Relaxed structures: BaAg2SiS4

In BaAg2SiS4, every Ba atom was replaced by Ca or Sr. Each began in the structure of BaAg2SiS4, and the atoms and the lattice relaxed within its symmetry.

BaAg2SiS4 (I222), relaxed in optB88-vdW (SIESTA):
{"group": "I222", "cell": {"a": 6.783, "b": 6.993, "c": 7.955}, "sites": [["Ag", "4j", 0, 0.5, 0.2008], ["Ba", "2a", 0, 0, 0], ["S", "8k", 0.1842, 0.185, 0.6535], ["Si", "2c", 0, 0, 0.5]]}

CaAg2SiS4 (I222), relaxed in optB88-vdW (SIESTA):
{"group": "I222", "cell": {"a": 6.908, "b": 7.031, "c": 7.133}, "sites": [["Ag", "4h", 0, 0.2186, 0.5], ["Ca", "2a", 0, 0, 0], ["S", "8k", 0.181, 0.3222, 0.177], ["Si", "2d", 0, 0.5, 0]]}

SrAg2SiS4 (I222), relaxed in r2SCAN (our DFT code):
{"group": "I222", "cell": {"a": 6.747, "b": 6.839, "c": 7.628}, "sites": [["Ag", "4j", 0, 0.5, 0.2032], ["S", "8k", 0.1827, 0.1837, 0.6578], ["Si", "2c", 0, 0, 0.5], ["Sr", "2a", 0, 0, 0]]}

SrAg2SiS4 (I222), relaxed in optB88-vdW (SIESTA):
{"group": "I222", "cell": {"a": 6.844, "b": 6.926, "c": 7.567}, "sites": [["Ag", "4j", 0, 0.5, 0.2039], ["S", "8k", 0.1838, 0.1856, 0.6611], ["Si", "2c", 0, 0, 0.5], ["Sr", "2a", 0, 0, 0]]}

SrAg2SiS4 (I222), held on the lattice of BaAg2SiS4, relaxed in r2SCAN (our DFT code):
{"group": "I222", "cell": {"a": 6.69, "b": 6.92, "c": 8.013}, "sites": [["Ag", "4j", 0, 0.5, 0.1951], ["S", "8k", 0.1825, 0.1816, 0.6541], ["Si", "2c", 0, 0, 0.5], ["Sr", "2a", 0, 0, 0]]}

SrAg2SiS4 (I222), held on the lattice of BaAg2SiS4, relaxed in PBEsol (our DFT code):
{"group": "I222", "cell": {"a": 6.611, "b": 6.789, "c": 7.908}, "sites": [["Ag", "4j", 0, 0.5, 0.1943], ["S", "8k", 0.1845, 0.1856, 0.6564], ["Si", "2c", 0, 0, 0.5], ["Sr", "2a", 0, 0, 0]]}

SrAg2SiS4 (I222), held on the lattice of BaAg2SiS4, relaxed in optB88-vdW (SIESTA):
{"group": "I222", "cell": {"a": 6.783, "b": 6.992, "c": 7.955}, "sites": [["Ag", "4j", 0, 0.5, 0.1963], ["S", "8k", 0.1832, 0.1839, 0.6576], ["Si", "2c", 0, 0, 0.5], ["Sr", "2a", 0, 0, 0]]}
